Relaxed surfaces of Zr2Ge3 (Pmmn)

Miller indices refer to the conventional cell with roughly a = 3.9 Å, b = 3.8 Å, c = 25.3 Å. A slab's termination, or an adsorbate's site, needn't be the most stable one. Unless it was free, the lattice is the bulk crystal's, which may come from another functional.

A (001) slab (12 Ge and 8 Zr atoms), relaxed in r2SCAN:
20
Lattice="3.8327 0 0 0 3.8685 0 0 0 37.6524" pbc="T T F"
Ge 2.875 0.967 7.379
Ge 0.958 2.901 7.387
Zr 2.875 2.901 9.722
Ge 0.958 0.967 10.176
Ge 2.875 0.967 12.077
Zr 0.958 2.901 12.649
Zr 2.875 0.967 14.857
Ge 0.958 2.901 15.389
Ge 2.875 2.901 17.186
Zr 0.958 0.967 17.725
Zr 2.875 2.901 19.928
Ge 0.958 0.967 20.467
Ge 2.875 0.967 22.264
Zr 0.958 2.901 22.795
Zr 2.875 0.967 25.004
Ge 0.958 2.901 25.576
Ge 2.875 2.901 27.476
Zr 0.958 0.967 27.93
Ge 2.875 0.967 30.266
Ge 0.958 2.901 30.273

A (113) slab (48 Ge and 32 Zr atoms), relaxed in r2SCAN:
80
Lattice="5.4457 0 0 2.647 26.4128 0 0 0 24.3131" pbc="T T F"
Ge 4.112 8.936 7.437
Ge 2.764 14.18 7.645
Zr 1.319 9.39 7.886
Ge 6.801 19.411 7.885
Ge 1.404 1.287 8.001
Ge 3.931 1.259 7.987
Ge 2.681 6.889 7.989
Zr 5.413 14.615 8.104
Ge 1.331 12.098 8.18
Ge 5.368 24.512 8.2
Zr 5.377 6.291 8.257
Ge 1.317 3.811 8.431
Zr 4.047 11.549 8.444
Ge 5.396 17.319 8.399
Zr 4.011 19.843 8.352
Ge 4.061 3.746 8.583
Zr 2.668 16.783 8.67
Ge 3.904 22.554 8.676
Zr 2.627 25.317 8.687
Zr 6.655 22.002 8.932
Ge 1.341 8.034 10.195
Zr 4.029 8.588 10.269
Ge 5.404 13.282 10.421
Ge 1.315 0.497 10.535
Ge 4.055 0.493 10.511
Zr 2.657 13.809 10.483
Zr 2.643 5.29 10.577
Ge 4.027 18.501 10.66
Zr 6.729 19.039 10.723
Ge 5.367 5.965 10.906
Zr 1.287 10.703 10.907
Ge 2.64 23.691 10.899
Ge 1.236 2.937 11.052
Ge 4.081 2.915 11.094
Ge 4.008 11.184 11.141
Zr 5.372 15.936 11.142
Zr 5.332 24.506 11.114
Ge 2.643 16.398 11.369
Zr 3.986 21.163 11.391
Ge 6.695 21.644 11.606
Ge 4.045 7.295 12.707
Zr 1.308 7.776 12.922
Ge 2.651 12.541 12.944
Zr 5.408 4.433 13.199
Zr 5.368 13.003 13.171
Ge 6.732 17.755 13.172
Ge 6.658 26.024 13.219
Ge 4.058 26.001 13.261
Ge 2.654 5.248 13.414
Zr 4.007 18.235 13.406
Ge 5.372 22.974 13.407
Zr 4.011 9.899 13.59
Ge 1.267 10.438 13.654
Zr 2.651 23.649 13.736
Ge 1.332 2.029 13.778
Ge 4.037 2.033 13.802
Zr 2.637 15.13 13.83
Ge 5.336 15.657 13.892
Zr 6.711 20.351 14.044
Ge 3.953 20.905 14.118
Zr 4.085 6.937 15.381
Zr 2.667 3.622 15.626
Ge 1.39 6.385 15.637
Zr 2.626 12.156 15.643
Ge 6.679 25.193 15.73
Ge 5.343 11.62 15.914
Zr 6.692 17.39 15.869
Ge 3.977 25.128 15.882
Zr 1.283 9.096 15.961
Ge 5.371 4.426 16.113
Ge 3.963 16.841 16.134
Zr 5.363 22.648 16.056
Zr 5.327 14.324 16.209
Ge 1.243 1.239 16.312
Ge 4.161 1.267 16.326
Ge 2.613 22.049 16.324
Ge 3.939 9.527 16.428
Zr 3.975 19.549 16.427
Ge 2.53 14.758 16.669
Ge 6.627 20.003 16.876

A (111) slab (48 Ge and 32 Zr atoms), relaxed in r2SCAN:
80
Lattice="5.4457 0 0 2.6975 25.2652 0 0 0 25.1176" pbc="T T F"
Ge 5.427 4.858 7.522
Ge 6.879 16.78 7.461
Zr 2.701 4.168 7.784
Zr 4.078 17.34 7.845
Ge 4.11 20.068 7.844
Zr 6.764 19.428 8.074
Ge 2.787 11.65 8.17
Ge 5.443 14.866 8.38
Ge 6.759 24.574 8.443
Ge 1.28 1.844 8.476
Ge 4.051 1.851 8.454
Zr 5.437 12.153 8.542
Ge 3.85 24.545 8.525
Zr 2.718 14.384 8.715
Ge 4.042 6.564 8.751
Ge 1.348 9.671 9.048
Zr 1.323 6.887 9.191
Ge 2.647 21.617 9.23
Zr 4.059 9.254 9.418
Zr 5.353 22.346 9.537
Zr 5.399 3.77 10.243
Zr 6.788 17 10.343
Ge 2.704 4.538 10.382
Ge 4.086 16.443 10.368
Zr 4.061 19.183 10.599
Ge 6.813 19.733 10.735
Zr 2.691 11.819 11.036
Ge 5.442 11.294 11.059
Ge 4.074 24.319 11.14
Ge 6.755 24.326 11.078
Ge 1.383 1.537 11.165
Ge 3.999 1.547 11.162
Zr 5.421 14.024 11.311
Ge 2.692 14.52 11.432
Ge 1.307 6.148 11.782
Zr 4.054 6.664 11.777
Zr 1.319 8.872 11.987
Ge 4.041 9.376 12.133
Ge 5.398 21.356 12.135
Zr 2.679 22.133 12.181
Zr 2.716 3.425 12.936
Ge 5.443 4.202 12.983
Ge 6.799 16.183 12.985
Zr 4.076 16.687 13.131
Zr 6.787 18.895 13.341
Ge 4.088 19.411 13.335
Ge 2.703 11.039 13.685
Zr 5.419 11.535 13.807
Ge 1.321 1.239 13.977
Ge 4.086 1.233 14.039
Ge 4.012 24.021 13.952
Ge 6.842 24.011 13.956
Zr 2.705 13.739 14.081
Ge 5.399 14.264 14.058
Ge 4.027 5.826 14.383
Zr 1.334 6.376 14.518
Ge 1.309 9.116 14.75
Ge 2.691 21.02 14.736
Zr 4.053 8.558 14.775
Zr 5.442 21.788 14.874
Zr 5.487 3.212 15.58
Zr 6.782 16.305 15.699
Ge 2.748 3.941 15.887
Zr 4.072 18.671 15.926
Ge 4.047 15.888 16.07
Zr 2.677 11.174 16.403
Ge 6.799 18.994 16.366
Ge 1.546 1.013 16.593
Zr 5.403 13.405 16.576
Ge 4.115 23.714 16.641
Ge 4.081 0.985 16.675
Ge 5.398 10.693 16.737
Ge 6.79 23.707 16.663
Ge 2.608 13.908 16.947
Zr 4.076 6.131 17.044
Ge 1.285 5.49 17.274
Zr 1.317 8.218 17.273
Zr 2.694 21.391 17.333
Ge 5.413 20.701 17.595
Ge 3.962 8.779 17.656

A (112) slab (48 Ge and 32 Zr atoms), relaxed in r2SCAN with the first 30 atoms held:
80
Lattice="5.4457 0 0 -0.0506 25.7016 0 0 0 25.5489" pbc="T T F"
Zr 4.059 6.816 10.786
Ge 1.311 19.961 10.85
Zr 5.408 14.217 10.998
Ge 2.685 14.73 11.109
Zr 1.336 8.987 11.257
Ge 4.059 9.496 11.367
Zr 2.71 3.507 11.462
Ge 5.433 4.296 11.633
Ge 1.311 24.496 11.833
Ge 4.034 24.497 11.833
Ge 1.361 1.205 12.356
Ge 4.084 1.205 12.356
Ge -0.038 21.406 12.556
Zr 2.685 22.194 12.727
Ge 1.336 16.206 12.822
Zr 4.059 16.715 12.932
Ge 2.71 10.971 13.08
Zr -0.013 11.485 13.191
Ge 4.084 5.741 13.339
Zr 1.361 6.239 13.447
Zr 1.336 18.885 13.403
Ge 4.059 19.384 13.511
Zr 2.71 13.64 13.659
Ge -0.013 14.154 13.77
Zr 4.084 8.41 13.918
Ge 1.361 8.919 14.028
Zr 0.013 2.93 14.123
Ge 2.735 3.719 14.294
Ge 1.336 23.92 14.494
Ge 4.059 23.919 14.494
Ge 1.426 17.354 7.37
Ge 2.805 12.141 7.635
Zr 4.07 17.877 7.799
Ge 4.146 6.889 7.927
Zr 0.008 12.619 8.044
Ge -0.009 15.341 8.118
Ge 4.09 20.603 8.094
Zr 1.309 19.943 8.215
Zr 1.352 7.383 8.324
Ge 1.37 10.111 8.365
Zr 2.71 14.826 8.395
Ge 2.713 4.899 8.684
Zr 4.087 9.596 8.664
Zr 5.401 4.307 8.992
Ge 1.325 25.054 9.215
Ge 3.852 24.992 9.257
Ge 1.324 1.875 9.446
Ge 2.639 21.991 9.678
Ge 4.138 1.773 9.763
Zr 5.348 22.704 10.065
Ge 4.085 16.732 10.199
Zr 1.338 17.277 10.257
Ge 0.015 11.513 10.461
Zr 2.711 12.048 10.506
Ge 1.379 6.273 10.737
Zr 4.028 19.432 10.752
Ge 1.452 0.65 14.959
Ge 2.675 20.818 15.106
Ge 4.227 0.604 15.232
Zr -0.024 21.592 15.325
Zr 1.354 16.046 15.535
Zr 2.71 10.856 15.792
Ge 4.064 15.589 15.823
Zr 4.143 5.655 16.028
Zr 4.06 18.365 16.004
Ge -0.019 10.348 16.085
Zr -0.022 13.068 16.171
Ge 1.444 5.118 16.321
Zr 1.361 7.839 16.431
Ge 1.344 18.653 16.444
Ge 2.629 13.539 16.55
Zr 2.72 2.405 16.687
Ge 4.015 8.326 16.811
Ge 5.42 3.228 17.035
Ge 4.007 23.344 17.12
Ge 1.324 23.299 17.221
Ge 1.222 0.112 17.528
Zr 2.665 20.918 17.717
Ge 4.154 0.107 17.815
Ge 5.391 20.176 17.889
